Relaxed crystal structures

LaZrO2 (Fd-3m), relaxed in r2SCAN:
{"group": "Fd-3m", "origin": 2, "cell": {"a": 9.682}, "sites": [["La", "16c", 0, 0, 0], ["Zr", "16d", 0.5, 0.5, 0.5], ["O", "32e", 0.2671, 0.2671, 0.2671]]}

LaZrO2 (P-3m1), relaxed in r2SCAN:
{"group": "P-3m1", "cell": {"a": 3.64, "c": 11.671}, "sites": [["La", "2d", "1/3", "2/3", 0.1474], ["O", "2d", "2/3", "1/3", 0.0769], ["O", "2c", 0, 0, 0.2891], ["Zr", "2d", "2/3", "1/3", 0.3984]]}

LaZrO2 (P3), relaxed in r2SCAN:
{"group": "P3", "cell": {"a": 6.69, "c": 20.878}, "sites": [["O", "1a", 0, 0, -0.0002], ["O", "1b", "1/3", "2/3", -0.0005], ["O", "1c", "2/3", "1/3", 0], ["La", "3d", 0.3329, 0.0012, 0.0736], ["O", "3d", 0.6627, -0.0026, 0.1068], ["O", "3d", 0.3304, 0.0049, 0.1934], ["La", "3d", 0.6552, -0.0079, 0.2266], ["O", "1a", 0, 0, 0.3243], ["O", "1b", "1/3", "2/3", 0.279], ["O", "1c", "2/3", "1/3", 0.3207], ["Zr", "1b", "1/3", "2/3", 0.3731], ["Zr", "3d", 0.8401, 0.6786, 0.3785], ["O", "3d", 0.5128, 0.017, 0.4395], ["Zr", "1c", "2/3", "1/3", 0.504], ["Zr", "3d", 0.1621, 0.3286, 0.5002], ["Zr", "1b", "1/3", "2/3", 0.621], ["Zr", "3d", 0.847, 0.663, 0.6234], ["O", "1a", 0, 0, 0.6817], ["O", "1b", "1/3", "2/3", 0.716], ["O", "1c", "2/3", "1/3", 0.6908], ["La", "3d", 0.338, -0.0044, 0.7731], ["O", "3d", 0.6731, 0.003, 0.8066], ["O", "3d", 0.3351, -0.0013, 0.8925], ["La", "3d", 0.6676, 0.0002, 0.9256]]}

LaZrO2 (P21212), relaxed in r2SCAN:
{"group": "P2_12_12", "cell": {"a": 5.691, "b": 5.511, "c": 45.609}, "sites": [["La", "4c", 0.2501, 0.2499, 0.0346], ["La", "4c", 0.7502, 0.2502, 0.0923], ["La", "4c", 0.2504, 0.2492, 0.1618], ["La", "4c", 0.7518, 0.2534, 0.2192], ["La", "4c", 0.2344, 0.2557, 0.2839], ["Zr", "4c", 0.8006, 0.2491, 0.342], ["Zr", "4c", 0.359, 0.2554, 0.3798], ["Zr", "4c", 0.8438, 0.25, 0.413], ["Zr", "4c", 0.3336, 0.2584, 0.4479], ["Zr", "4c", 0.8357, 0.2461, 0.4828], ["O", "2a", 0, 0, 0], ["O", "2a", 0, 0, 0.0685], ["O", "2a", 0, 0, 0.9315], ["O", "2b", 0, 0.5, 0.0584], ["O", "2b", 0, 0.5, 0.9415], ["O", "2b", 0, 0.5, 0.1269], ["O", "2b", 0, 0.5, 0.873], ["O", "2a", 0, 0, 0.186], ["O", "2a", 0, 0, 0.8139], ["O", "2b", 0, 0.5, 0.1943], ["O", "2b", 0, 0.5, 0.8045], ["O", "2a", 0, 0, 0.2544], ["O", "2a", 0, 0, 0.744], ["O", "2a", 0, 0, 0.3188], ["O", "2a", 0, 0, 0.658], ["O", "2b", 0, 0.5, 0.3179], ["O", "2b", 0, 0.5, 0.6546], ["O", "2b", 0, 0.5, 0.5865], ["O", "2b", 0, 0.5, 0.4484], ["O", "2b", 0, 0.5, 0.5176]]}

LaZrO2 (P-4m2), relaxed in r2SCAN:
{"group": "P-4m2", "cell": {"a": 3.937, "c": 18.744}, "sites": [["O", "1a", 0, 0, 0], ["O", "1b", 0.5, 0.5, 0], ["La", "2g", 0, 0.5, 0.0691], ["O", "2e", 0, 0, 0.1621], ["La", "2g", 0, 0.5, 0.7653], ["O", "2e", 0, 0, 0.3225], ["O", "2f", 0.5, 0.5, 0.3134], ["Zr", "2g", 0, 0.5, 0.3621], ["Zr", "2g", 0, 0.5, 0.5279]]}

LaZrO2 (P2/c), relaxed in r2SCAN:
{"group": "P2/c", "cell": {"a": 5.557, "b": 45.001, "c": 5.728, "beta": 90.04}, "sites": [["La", "4g", 0.2486, 0.2157, 0.0086], ["La", "4g", 0.2499, 0.2728, 0.5031], ["La", "4g", 0.2496, 0.3434, 0.0008], ["La", "4g", 0.2502, 0.4014, 0.5002], ["La", "4g", 0.25, 0.471, 0.0001], ["Zr", "4g", 0.2438, 0.0179, 0.4117], ["Zr", "4g", 0.2481, 0.0883, 0.384], ["Zr", "4g", 0.2477, 0.1193, 0.8795], ["Zr", "4g", 0.2508, 0.157, 0.4497], ["Zr", "4g", 0.2693, 0.0514, 0.9128], ["O", "2e", 0, 0.1791, 0.25], ["O", "2e", 0, 0.2428, 0.25], ["O", "2e", 0, 0.3088, 0.25], ["O", "2e", 0, 0.3777, 0.25], ["O", "2e", 0, 0.4947, 0.25], ["O", "2e", 0, 0.5638, 0.25], ["O", "2e", 0, 0.6329, 0.25], ["O", "2e", 0, 0.7536, 0.25], ["O", "2e", 0, 0.8425, 0.25], ["O", "2e", 0, 0.9812, 0.25], ["O", "2f", 0.5, 0.0511, 0.25], ["O", "2f", 0.5, 0.1802, 0.25], ["O", "2f", 0.5, 0.2477, 0.25], ["O", "2f", 0.5, 0.3672, 0.25], ["O", "2f", 0.5, 0.4362, 0.25], ["O", "2f", 0.5, 0.5053, 0.25], ["O", "2f", 0.5, 0.6224, 0.25], ["O", "2f", 0.5, 0.6918, 0.25], ["O", "2f", 0.5, 0.7598, 0.25], ["O", "2f", 0.5, 0.8428, 0.25]]}

LaZrO2 (P3), relaxed in r2SCAN:
{"group": "P3", "cell": {"a": 6.697, "c": 32.682}, "sites": [["O", "3d", 0.3335, -0.0004, 0.0278], ["La", "3d", 0.6679, 0.0004, 0.0489], ["O", "1a", 0, 0, 0.0953], ["O", "1b", "1/3", "2/3", 0.0967], ["O", "1c", "2/3", "1/3", 0.0963], ["La", "3d", 0.3357, -0.0007, 0.1433], ["O", "3d", 0.6719, 0.0013, 0.1644], ["O", "3d", 0.3407, -0.0017, 0.22], ["La", "3d", 0.6819, 0.0028, 0.2416], ["O", "1a", 0, 0, 0.296], ["O", "3d", 0.5181, 0.031, 0.3045], ["La", "1b", "1/3", "2/3", 0.3413], ["Zr", "3d", 0.8222, 0.6493, 0.3449], ["O", "3d", 0.5088, 0.0164, 0.3874], ["Zr", "1c", "2/3", "1/3", 0.4263], ["Zr", "3d", 0.169, 0.3373, 0.4252], ["Zr", "1b", "1/3", "2/3", 0.5033], ["Zr", "3d", 0.8319, 0.6635, 0.5027], ["O", "3d", 0.5012, 0.0019, 0.5429], ["Zr", "1c", "2/3", "1/3", 0.5819], ["Zr", "3d", 0.1681, 0.3373, 0.5832], ["Zr", "1b", "1/3", "2/3", 0.6595], ["Zr", "3d", 0.8366, 0.6638, 0.6589], ["O", "3d", 0.4989, 0.0028, 0.695], ["O", "1a", 0, 0, 0.7069], ["La", "3d", 0.3182, -0.0033, 0.759], ["O", "3d", 0.6602, 0.0026, 0.7806], ["O", "3d", 0.3283, -0.0014, 0.8362], ["La", "3d", 0.6646, 0.0008, 0.8573], ["O", "1a", 0, 0, 0.9052], ["O", "1b", "1/3", "2/3", 0.9043], ["O", "1c", "2/3", "1/3", 0.904], ["La", "3d", 0.3322, -0.0004, 0.9517], ["O", "3d", 0.6666, 0.0004, 0.9728]]}

LaZrO2 (P1), relaxed in r2SCAN:
{"group": "P1", "cell": {"a": 6.711, "b": 6.711, "c": 32.678, "alpha": 91.92, "beta": 86.11, "gamma": 120}, "sites": [["O", "1a", 0.991, 0, 0.0275], ["O", "1a", 0.3256, 0.6676, 0.0275], ["O", "1a", 0.6585, 0.333, 0.0275], ["La", "1a", 0.3178, 0.0001, 0.0481], ["La", "1a", 0.9855, 0.3339, 0.0481], ["La", "1a", 0.6514, 0.6664, 0.0481], ["O", "1a", 0.6356, -0.0001, 0.0961], ["O", "1a", 0.9691, 0.6666, 0.0959], ["O", "1a", 0.3023, 0.3335, 0.0959], ["La", "1a", 0.9533, -0.0002, 0.1424], ["La", "1a", 0.2871, 0.6668, 0.1427], ["La", "1a", 0.6205, 0.3331, 0.1422], ["O", "1a", 0.2811, 0.9978, 0.164], ["O", "1a", 0.9489, 0.3369, 0.164], ["O", "1a", 0.6095, 0.6648, 0.164], ["O", "1a", 0.9284, 0.9997, 0.2175], ["O", "1a", 0.2598, 0.6668, 0.225], ["O", "1a", 0.5951, 0.3328, 0.2191], ["La", "1a", 0.254, 0.0069, 0.2411], ["La", "1a", 0.9142, 0.326, 0.2411], ["La", "1a", 0.5948, 0.6661, 0.2412], ["O", "1a", 0.4276, 0.0369, 0.3032], ["O", "1a", 0.8617, 0.4926, 0.303], ["O", "1a", 0.4055, 0.4698, 0.303], ["La", "1a", 0.2208, 0.6664, 0.337], ["Zr", "1a", 0.7066, 0.641, 0.3464], ["Zr", "1a", 0.2428, 0.1806, 0.3464], ["Zr", "1a", 0.7032, 0.1775, 0.3464], ["O", "1a", 0.3667, 0.9935, 0.3871], ["O", "1a", 0.8769, 0.5015, 0.387], ["O", "1a", 0.3687, 0.5037, 0.387], ["Zr", "1a", 0.5249, 0.3329, 0.4251], ["Zr", "1a", 0.0212, 0.3254, 0.4239], ["Zr", "1a", 0.5327, 0.8364, 0.4239], ["Zr", "1a", 0.0217, 0.8368, 0.4239], ["O", "1a", 0.8454, -0.0006, 0.4636], ["Zr", "1a", 0.1659, 0.6659, 0.5024], ["Zr", "1a", 0.6686, 0.6718, 0.5025], ["Zr", "1a", 0.16, 0.1628, 0.5025], ["Zr", "1a", 0.669, 0.1632, 0.5025], ["O", "1a", 0.3254, 0.0108, 0.5417], ["O", "1a", 0.8079, 0.4934, 0.5417], ["O", "1a", 0.3253, 0.4933, 0.5417], ["Zr", "1a", 0.473, 0.3324, 0.5814], ["Zr", "1a", 0.976, 0.3399, 0.582], ["Zr", "1a", 0.4654, 0.8282, 0.582], ["Zr", "1a", 0.9771, 0.8293, 0.582], ["Zr", "1a", 0.1139, 0.6659, 0.6589], ["Zr", "1a", 0.6174, 0.6629, 0.658], ["Zr", "1a", 0.1166, 0.1716, 0.658], ["Zr", "1a", 0.6083, 0.162, 0.6581], ["O", "1a", 0.268, 0.0026, 0.6945], ["O", "1a", 0.7649, 0.4946, 0.6944], ["O", "1a", 0.2735, 0.4994, 0.6944], ["O", "1a", 0.7648, 1.0003, 0.7065], ["La", "1a", 0.0657, 0.9972, 0.7582], ["La", "1a", 0.7512, 0.3224, 0.7582], ["La", "1a", 0.4259, 0.6828, 0.7581], ["O", "1a", 0.4008, 0.0038, 0.7802], ["O", "1a", 0.7373, 0.6582, 0.7801], ["O", "1a", 0.0829, 0.3403, 0.7802], ["O", "1a", 0.0499, -0.0009, 0.836], ["O", "1a", 0.7233, 0.3303, 0.836], ["O", "1a", 0.3922, 0.6725, 0.8359], ["La", "1a", 0.3792, 0.0014, 0.8565], ["La", "1a", 0.7141, 0.664, 0.8565], ["La", "1a", 0.0517, 0.3363, 0.8565], ["O", "1a", 0.6988, 0.0004, 0.9053], ["O", "1a", 0.0326, 0.6672, 0.9042], ["O", "1a", 0.3659, 0.3338, 0.9038], ["La", "1a", 0.0155, -0.0001, 0.9509], ["La", "1a", 0.6841, 0.3325, 0.9509], ["La", "1a", 0.3515, 0.6685, 0.9509], ["O", "1a", 0.3425, 0.0006, 0.9724], ["O", "1a", 0.6763, 0.6658, 0.9724], ["O", "1a", 0.011, 0.3344, 0.9724]]}

LaZrO2 (C2/m), relaxed in r2SCAN:
{"group": "C2/m", "cell": {"a": 24.127, "b": 3.477, "c": 12.197, "beta": 102.94}, "sites": [["La", "4i", 0.1251, 0, 0.3023], ["La", "4i", 0.1314, 0, 0.8142], ["La", "4i", 0.224, 0, 0.1189], ["La", "4i", 0.3036, 0, 0.4219], ["Zr", "4i", 0.0014, 0, 0.8851], ["Zr", "4i", 0.0638, 0, 0.5285], ["Zr", "4i", 0.4034, 0, 0.9561], ["Zr", "4i", 0.4982, 0, 0.3192], ["O", "4i", 0.2062, 0, 0.4411], ["O", "4i", 0.215, 0, 0.7463], ["O", "4i", 0.3135, 0, 0.0415], ["O", "4i", 0.3348, 0, 0.8104], ["O", "4i", 0.4097, 0, 0.349], ["O", "4i", 0.4115, 0, 0.5712], ["O", "4i", 0.4401, 0, 0.1374], ["O", "4i", 0.4468, 0, 0.8121]]}
